Relaxed structures: In0.0625Ga0.9375As/Al0.25Ga0.75As on GaAs(001)

Each layer is strained to the substrate's lattice, and an alloy is one quasirandom cell.

A superlattice of the two layers (Al7As48Ga39In2), relaxed in r2SCAN:
96
Lattice="7.9917 0 0 0 7.9917 0 0 0 34.0832" pbc="T T T"
Ga 4 0 0.742
In 7.99 0 0.725
Ga 3.999 3.996 0.741
Ga 7.988 3.996 0.728
As 2.086 0 2.238
As 5.908 0 2.241
As 1.995 3.996 2.157
As 5.996 3.996 2.161
Ga 2.012 2.014 3.605
Ga 5.981 2.014 3.607
Ga 2.012 5.978 3.605
Ga 5.981 5.977 3.607
As 0.001 1.999 5.007
As 3.996 2.011 5.029
As 0.001 5.993 5.007
As 3.996 5.981 5.028
Ga 0.001 0 6.429
Ga 3.996 0 6.43
Ga 0.001 3.996 6.428
Ga 3.996 3.996 6.429
As 2.011 3.996 7.83
As 5.981 3.996 7.83
As 1.999 0 7.851
As 5.994 0 7.851
Ga 2.014 2.011 9.252
Ga 5.978 2.011 9.252
Ga 2.014 5.98 9.252
Ga 5.978 5.98 9.252
As 0 2.085 10.619
As 0 5.907 10.619
As 3.996 1.995 10.7
As 3.996 5.997 10.7
In 0 0 12.134
Ga 3.996 0 12.132
Ga 0 3.996 12.117
Ga 3.996 3.996 12.119
As 2 3.996 13.542
As 5.992 3.996 13.541
As 2.092 0 13.64
As 5.9 0 13.639
Ga 2.017 2.022 14.998
Ga 5.974 2.022 14.997
Ga 2.017 5.97 14.998
Ga 5.974 5.97 14.997
As 3.997 2.024 16.431
As 7.99 2 16.39
As 3.997 5.968 16.431
As 7.99 5.992 16.39
Al 0.001 0 17.804
Ga 3.998 0 17.814
Ga 7.99 3.996 17.808
Ga 3.995 3.996 17.859
As 1.993 0 19.225
As 5.999 0 19.225
As 1.985 3.996 19.246
As 6.004 3.996 19.244
Al 1.996 1.993 20.643
Al 1.995 5.998 20.642
Ga 5.995 5.997 20.649
Ga 5.996 1.995 20.651
As 0.003 1.995 22.06
As 3.993 1.998 22.056
As 0.001 5.996 22.058
As 3.994 5.994 22.054
Ga 3.999 3.998 23.47
Ga 7.989 3.998 23.47
Ga 3.999 7.99 23.471
Ga 7.989 7.99 23.471
As 1.996 0.002 24.88
As 5.996 0 24.882
As 1.998 3.994 24.883
As 5.994 3.996 24.885
Al 1.992 1.996 26.293
Ga 5.996 1.996 26.296
Ga 1.994 5.995 26.289
Ga 5.997 5.995 26.293
As 0 1.993 27.714
As 3.994 1.987 27.696
As -0.001 5.999 27.714
As 3.996 6.003 27.696
Al 0.001 0.001 29.136
Ga 3.999 0 29.128
Ga 3.998 3.996 29.083
Ga 7.99 3.997 29.122
As 2.023 3.996 30.511
As 5.97 3.997 30.512
As 2 0 30.552
As 5.992 7.99 30.552
Al 2.02 2.016 31.939
Ga 5.969 2.016 31.946
Al 2.02 5.975 31.939
Ga 5.969 5.975 31.948
As 0.002 2.093 33.299
As 0.002 5.899 33.3
As 3.993 1.999 33.398
As 3.992 5.992 33.399
